Relaxed surfaces of MgGa2O4 (Fd-3m)

Miller indices refer to the conventional cell with roughly a = 8.3 Å. A slab's termination, or an adsorbate's site, needn't be the most stable one. Unless it was free, the lattice is the bulk crystal's, which may come from another functional.

A (100) slab (24 Ga, 12 Mg and 48 O atoms), relaxed in r2SCAN with the first 30 atoms held:
84
Lattice="5.8968 0 0 0 11.7937 0 0 0 26.8291" pbc="T T F"
Mg 2.948 4.423 11.33
Mg 2.948 10.319 11.33
O 1.341 1.474 12.278
O 4.556 1.474 12.278
O 1.341 7.371 12.278
O 4.556 7.371 12.278
Ga 0 0 12.372
Ga 0 2.948 12.372
Ga 0 5.897 12.372
Ga 0 8.845 12.372
O 1.341 4.423 12.466
O 4.556 4.423 12.466
O 1.341 10.319 12.466
O 4.556 10.319 12.466
Mg 2.948 1.474 13.415
Mg 2.948 7.371 13.415
O 0 3.082 14.363
O 0 5.764 14.363
O 0 8.978 14.363
O 0 11.661 14.363
Ga 1.474 4.423 14.457
Ga 4.423 4.423 14.457
Ga 1.474 10.319 14.457
Ga 4.423 10.319 14.457
O 2.948 3.082 14.551
O 2.948 5.764 14.551
O 2.948 8.978 14.551
O 2.948 11.661 14.551
Mg 0 1.474 15.499
Mg 0 7.371 15.499
O 1.579 10.319 8.035
O 4.318 10.319 8.035
O 1.685 4.422 8.083
O 4.21 4.422 8.082
Mg 0 0.008 8.302
O 1.628 1.364 8.261
O 4.269 1.364 8.262
Ga 2.948 3.005 8.286
Ga 2.948 5.84 8.286
O 1.628 7.48 8.261
O 4.269 7.481 8.261
Mg 0 8.836 8.301
Ga 2.949 8.922 8.356
Ga 2.949 11.716 8.356
Mg 5.896 4.423 9.064
O 2.948 2.799 10.218
O 2.949 6.046 10.218
O 2.948 0.142 10.265
O 0 0.201 10.319
Ga 1.467 1.502 10.309
Ga 4.431 1.502 10.308
Ga 1.467 7.343 10.309
Ga 4.431 7.343 10.308
O 0 8.644 10.319
O 2.948 8.703 10.265
O 0 2.859 10.363
O 0 5.986 10.363
O 4.38 10.319 16.399
O 1.537 4.423 16.502
O 4.234 4.422 16.52
Ga 3.021 8.855 16.489
Ga 3.021 11.784 16.489
O 1.618 1.433 16.592
O 4.27 1.502 16.589
Ga 2.893 2.968 16.574
Ga 2.895 5.877 16.574
O 4.272 7.344 16.59
O 1.619 7.411 16.591
O 1.743 10.319 16.564
Mg 5.81 4.422 17.783
Mg 4.941 10.32 18.348
Ga 1.273 1.527 18.497
Ga 4.316 1.527 18.54
Ga 1.277 7.317 18.496
Ga 4.321 7.32 18.54
O 2.785 2.615 18.602
O 2.789 6.231 18.602
O 3.367 8.935 18.564
O 3.368 11.703 18.564
O 5.73 2.678 18.743
O 5.733 6.165 18.74
Mg 1.806 10.319 18.673
O 0.398 8.873 18.889
O 0.4 11.763 18.891

A (100) slab (24 Ga, 12 Mg and 48 O atoms), relaxed in r2SCAN:
84
Lattice="8.3394 0 0 0 8.3394 0 0 0 26.8291" pbc="T T F"
Mg 8.032 0.301 7.896
O 1.972 0.184 8.067
O 3.95 1.894 8.065
O 6.44 4.384 8.066
O 8.149 6.363 8.065
O 0.07 2.195 8.229
O 6.138 8.264 8.23
Ga 4.036 0.038 8.297
Ga 2.085 2.113 8.304
O 1.851 4.055 8.272
Ga 8.297 4.299 8.298
Ga 6.221 6.25 8.305
O 4.279 6.483 8.271
Mg 5.208 3.126 8.997
Mg 1.206 7.127 9.217
O 8.237 0.096 10.203
O 1.948 2.195 10.248
O 0.075 4.108 10.237
Ga 2.109 4.157 10.248
Ga 4.176 6.226 10.245
O 6.138 6.386 10.249
O 4.225 8.258 10.236
Ga 6.204 0.036 10.26
O 6.32 2.015 10.324
Ga 8.299 2.128 10.258
O 4.101 4.235 10.311
O 2.224 6.108 10.413
Mg 3.101 1.06 11.345
Mg 7.266 5.226 11.346
O 6.364 0.102 12.237
O 8.233 1.972 12.234
Ga 6.248 2.096 12.333
O 2.198 4.247 12.271
Ga 4.183 4.161 12.327
O 4.089 6.137 12.267
Ga 0.005 8.327 12.312
O 4.269 2.177 12.44
Ga 2.1 6.234 12.374
O 0.095 6.352 12.436
O 1.97 8.227 12.427
O 6.161 4.068 12.461
Mg 1.027 3.123 13.387
Mg 5.221 7.293 13.388
O 6.153 2.183 14.34
O 4.278 4.057 14.349
O 1.979 6.347 14.336
O 0.088 8.238 14.315
Ga 4.148 2.064 14.401
Ga 0 6.266 14.442
Ga 2.065 8.331 14.448
O 4.05 0.077 14.505
O 2.159 1.967 14.508
Ga 6.243 4.157 14.463
O 8.224 4.272 14.538
O 6.355 6.141 14.541
Mg 7.322 1.056 15.429
Mg 3.148 5.23 15.43
O 4.025 1.938 16.363
O 2.147 0.065 16.464
Ga 2.073 2.056 16.53
O 0.11 2.216 16.527
O 2.023 4.089 16.539
Ga 0.044 4.206 16.515
O 8.268 6.185 16.451
Ga 6.289 6.298 16.518
O 4.3 6.365 16.527
Ga 4.14 8.326 16.527
O 6.174 8.278 16.538
O 6.351 4.265 16.573
Mg 5.042 2.958 17.558
Mg 1.041 7.296 17.778
Ga 6.291 0.129 18.478
Ga 0.028 2.08 18.471
O 1.97 2.313 18.505
O 0.111 4.094 18.545
Ga 2.212 4.207 18.479
Ga 4.164 6.283 18.471
O 6.178 6.365 18.546
O 4.397 8.225 18.503
O 8.148 0.214 18.709
O 6.438 2.193 18.71
O 4.277 4.354 18.709
O 2.298 6.064 18.71
Mg 6.556 4.471 18.879

A (100) slab (12 Ga, 6 Mg and 24 O atoms), relaxed in r2SCAN with the first 14 atoms held:
42
Lattice="5.8968 0 0 0 5.8968 0 0 0 25.8808" pbc="T T F"
Mg 1.474 2.948 11.33
O 4.423 1.341 12.278
O 4.423 4.556 12.278
Ga 0 0 12.372
Ga 2.948 0 12.372
O 1.474 1.341 12.466
O 1.474 4.556 12.466
Mg 4.423 2.948 13.415
O 0.133 0 14.363
O 2.815 0 14.363
Ga 1.474 1.474 14.457
Ga 1.474 4.423 14.457
O 0.133 2.948 14.551
O 2.815 2.948 14.551
Mg 4.423 0 7.308
O 1.474 1.648 8.047
O 1.474 4.249 8.047
O 4.423 1.686 8.147
O 4.423 4.211 8.147
Ga 0.082 2.948 8.278
Ga 2.866 2.948 8.278
Mg 1.474 0 9.154
O 3.102 2.948 10.189
O 5.743 2.948 10.189
O 3.101 0 10.288
O 5.744 0 10.288
Ga 4.423 1.47 10.341
Ga 4.423 4.427 10.341
Mg 4.423 0 15.536
O 1.474 1.591 16.443
O 1.474 4.306 16.443
O 4.423 1.629 16.542
O 4.423 4.268 16.542
Ga 0.015 2.948 16.599
Ga 2.933 2.948 16.599
Mg 1.474 0 17.761
Ga 4.423 1.406 18.519
O 3.19 2.948 18.543
O 5.656 2.948 18.543
Ga 4.423 4.491 18.519
O 3.165 0 18.699
O 5.68 0 18.699

A (310) slab (32 Ga, 16 Mg and 64 O atoms), relaxed in r2SCAN:
112
Lattice="8.3394 0 0 0 13.1857 0 0 0 24.9877" pbc="T T F"
O 2.273 5.568 7.136
O 5.9 5.505 7.293
O 0.308 0.988 7.518
Ga 4.1 5.637 7.527
O 3.981 7.491 7.752
O 3.859 0.757 7.932
Mg 1.206 4.123 7.917
Ga 1.976 0.871 8.011
Ga 1.996 7.278 7.98
Mg 6.238 7.355 7.999
O 0.01 7.458 7.981
O 6.268 9.33 8.392
O 6.056 2.75 8.485
O 2.286 2.7 8.609
O 1.968 9.102 8.594
Mg 4.111 9.249 8.649
Ga 4.237 2.552 8.699
Ga 8.294 9.258 8.694
Mg 7.325 1.296 8.911
Ga 6.262 4.565 9.002
O 8.146 11.062 9.037
O 4.191 4.539 9.077
O 8.235 4.664 9.209
O 4.311 11.155 9.238
Ga 6.28 11.079 9.271
O 6.137 13.01 9.739
Ga 4.128 13.073 9.678
O 2.131 0.113 9.798
O 6.377 6.451 9.821
O 1.921 6.68 9.825
Ga 8.306 6.564 9.905
Mg 0.981 11.835 10.403
O 4.027 1.847 10.455
O 0.068 8.488 10.479
O 0.074 2.013 10.553
Ga 2.065 1.987 10.568
Mg 3.087 5.258 10.55
Ga 2.023 8.591 10.581
O 3.971 8.7 10.611
O 6.316 4.08 11.038
Ga 8.278 3.907 11.117
O 1.936 3.834 11.245
Ga 4.108 10.563 11.223
O 6.125 10.649 11.152
O 2.1 10.448 11.256
O 4.23 12.461 11.606
O 8.21 5.825 11.701
Ga 6.178 5.92 11.719
Ga 6.21 12.54 11.734
Mg 5.198 2.656 11.793
O 4.208 6.017 11.934
Mg 7.244 9.22 11.883
O 8.194 12.571 11.866
O 1.93 1.444 12.439
O 6.316 1.19 12.46
Ga 8.306 1.292 12.455
O 6.099 7.773 12.485
Ga 4.136 7.925 12.47
O 2.146 8.027 12.464
O 0.038 3.2 12.99
Mg 3.075 13.183 13.041
Mg 1.028 6.56 13.132
O 4.024 9.831 13.059
Ga 2.008 3.297 13.205
O 4.04 3.392 13.224
Ga 2.041 9.863 13.191
O 0.061 9.941 13.319
O 6.106 5.383 13.679
Ga 8.278 11.84 13.701
O 6.27 11.955 13.669
Ga 4.108 5.31 13.807
O 1.955 11.754 13.773
O 2.146 5.137 13.886
O 8.14 0.516 14.313
Ga 6.192 0.625 14.344
O 4.237 0.729 14.446
Mg 7.256 3.958 14.374
O 4.244 7.204 14.371
Ga 6.235 7.23 14.356
O 8.197 7.37 14.47
Mg 5.151 10.568 14.521
Ga 4.136 2.653 15.02
O 6.091 2.536 15.1
O 2.208 2.766 15.104
O 6.3 9.104 15.127
Ga 8.297 9.33 15.246
O 1.967 9.393 15.186
O 4.065 4.552 15.715
O 0.142 11.247 15.687
Ga 2.111 11.323 15.654
O 0.021 4.678 15.847
Ga 2.093 4.651 15.922
O 3.976 11.341 15.887
Mg 3.155 7.921 16.013
Ga 0.068 6.665 16.226
Ga 4.124 13.145 16.23
O 6.138 0.115 16.331
O 6.455 6.517 16.315
Mg 8.281 13.153 16.275
O 1.886 6.466 16.439
O 2.098 13.072 16.532
O 4.18 1.759 16.943
Mg 2.068 1.861 16.925
Ga 6.166 1.938 16.945
Ga 6.145 8.346 16.913
Mg 5.376 5.094 17.007
O 8.029 8.459 16.993
O 8.15 1.726 17.173
Ga 8.27 3.58 17.397
O 4.478 8.229 17.406
O 1.73 3.712 17.631
O 6.443 3.649 17.788

A (311) slab (20 Ga, 10 Mg and 40 O atoms), relaxed in r2SCAN with the first 24 atoms held:
70
Lattice="5.8968 0 0 -2.9484 9.7788 0 0 0 26.8921" pbc="T T F"
Ga 1.474 4.889 11.645
O 1.474 1.494 12.246
O 0.133 6.263 12.189
O 2.815 6.263 12.189
O 4.423 1.414 12.416
Mg -1.474 9.334 12.588
Ga 0 2.667 12.903
Ga 2.948 2.667 12.903
Ga 1.474 7.556 12.903
Mg -1.474 5.778 13.217
O 1.474 3.92 13.389
O 4.423 3.84 13.56
O 0.133 8.85 13.616
O 2.815 8.85 13.616
Ga 4.423 0.444 14.16
O -0.133 1.818 14.703
O 3.082 1.818 14.703
O 1.474 6.828 14.76
O -1.474 6.748 14.93
Mg 1.474 4.889 15.103
Ga 4.423 3.111 15.417
Ga 0 8.001 15.417
Ga 2.948 8.001 15.417
Mg 1.474 1.333 15.731
O 3.027 5.825 6.993
O 4.396 0.641 7.233
O 1.431 0.614 7.433
Mg 1.427 8.556 7.625
Ga 2.971 1.682 7.948
Ga -0.094 1.724 7.967
Ga -1.719 6.737 7.955
O 4.359 2.971 8.315
Mg 2.04 4.792 8.265
O -0.227 7.813 8.342
O 1.455 2.965 8.436
O 2.999 8.084 8.647
Ga -1.53 9.386 9.112
O 2.795 0.872 9.721
O -1.524 5.901 9.693
O 0.11 0.956 9.754
O 1.475 5.857 9.847
Mg 4.476 3.927 10.035
Ga 1.472 2.226 10.42
Ga -0.017 7.049 10.385
Ga 2.921 7.131 10.449
Mg 4.402 0.435 10.766
O -1.447 8.337 10.814
O 2.815 3.525 11.026
O 1.432 8.265 10.988
O 0.158 3.527 11.072
O 1.497 9.252 15.895
O -0.129 4.41 16.016
O 3.117 4.433 15.994
O -1.473 9.173 15.984
Ga -1.536 5.707 16.706
O -0.17 7.103 17.198
O 4.475 2.372 17.281
O 3.084 7.195 17.27
O 1.407 2.257 17.442
Mg 4.583 0.444 17.757
Ga 0.084 3.636 17.781
Ga -1.428 8.501 17.831
Mg 1.448 6.535 18.115
Ga 3.021 3.536 18.326
O -1.403 4.743 18.382
O 1.5 4.685 18.448
O 0.001 9.487 18.524
O -2.593 9.717 18.712
Ga 1.8 1.124 18.979
O 2.783 2.388 19.756

A (110) slab (32 Ga, 16 Mg and 64 O atoms), relaxed in r2SCAN:
112
Lattice="8.3394 0 0 0 11.7937 0 0 0 26.1137" pbc="T T F"
O 3.704 6.406 7.325
O 4.636 11.284 7.325
O 0.252 7.313 7.35
O 8.088 10.377 7.35
Ga 2.114 7.198 7.54
Ga 6.225 10.492 7.54
Mg 5.294 1.276 8.527
Mg 3.045 4.621 8.527
Mg 5.09 7.217 8.539
Ga 0 8.845 8.54
Mg 3.249 10.473 8.539
O 1.956 0.1 8.649
O 6.515 2.891 8.55
O 1.825 3.006 8.55
O 6.383 5.796 8.649
O 2.092 8.768 8.623
O 6.247 8.922 8.623
Ga 0 2.948 8.906
Ga 8.17 6.085 8.868
Ga 0.17 11.606 8.868
O 1.742 5.96 8.982
O 6.597 11.731 8.982
Ga 2.183 1.527 9.887
Ga 6.157 4.37 9.887
O 0.186 1.44 10.01
O 8.153 4.457 10.01
O 4.107 1.477 10.094
O 4.233 4.42 10.094
O 0.057 7.527 10.093
O 8.282 10.164 10.093
Ga 2.034 7.433 10.288
O 4.027 7.385 10.265
O 4.312 10.306 10.265
Ga 6.306 10.257 10.288
O 2.211 0.127 11.518
Mg 7.258 1.456 11.543
O 2.201 2.819 11.464
Ga 4.17 2.948 11.481
O 6.138 3.078 11.464
Mg 1.081 4.44 11.543
O 6.129 5.77 11.518
Ga 4.178 5.915 11.57
Ga 4.17 8.845 11.641
Ga 4.161 11.776 11.57
O 2.178 6.057 11.694
Mg 7.264 7.365 11.691
O 2.195 8.732 11.706
O 6.145 8.959 11.706
Mg 1.075 10.325 11.691
O 6.161 11.633 11.694
O 4.08 1.489 12.831
O 4.259 4.408 12.831
Ga 2.052 1.469 12.914
Ga 6.287 4.428 12.914
O 4.094 7.369 12.979
O 4.246 10.321 12.979
O 0.076 1.472 13.135
O 8.263 4.425 13.135
Ga 2.117 7.366 13.2
Ga 6.222 10.324 13.2
O 0.089 7.386 13.283
O 8.25 10.305 13.283
O 1.991 0.16 14.42
Mg 5.245 1.468 14.423
O 1.975 2.835 14.408
O 6.364 3.062 14.408
Mg 3.094 4.428 14.423
O 6.348 5.737 14.42
Ga 8.331 0.018 14.544
Ga 0 2.948 14.473
Ga 0.009 5.879 14.544
O 1.959 6.023 14.595
Mg 5.251 7.353 14.57
O 1.968 8.715 14.65
Ga 0 8.845 14.632
O 6.371 8.975 14.65
Mg 3.088 10.337 14.57
O 6.38 11.667 14.595
O 0.143 1.488 15.848
Ga 2.136 1.536 15.826
Ga 6.203 4.36 15.826
O 8.197 4.409 15.848
O 4.112 1.63 16.021
O 4.227 4.267 16.021
O 0.063 7.373 16.02
O 8.277 10.317 16.02
O 3.984 7.337 16.103
O 4.356 10.353 16.103
Ga 1.987 7.424 16.226
Ga 6.352 10.267 16.226
O 2.427 0.063 17.132
O 5.912 5.834 17.132
Ga 4.339 0.188 17.246
Ga 4 5.709 17.246
Ga 4.17 8.845 17.208
O 2.078 2.871 17.49
O 6.262 3.025 17.49
O 2.214 5.997 17.464
O 6.126 11.693 17.464
Mg 7.419 1.321 17.574
Ga 4.17 2.948 17.574
Mg 0.921 4.576 17.574
Mg 7.215 7.173 17.587
O 5.994 8.788 17.564
O 2.345 8.903 17.564
Mg 1.124 10.518 17.587
Ga 2.056 1.301 18.574
Ga 6.284 4.595 18.574
O 0.466 0.509 18.788
O 3.918 1.416 18.763
O 4.421 4.481 18.763
O 7.873 5.388 18.788
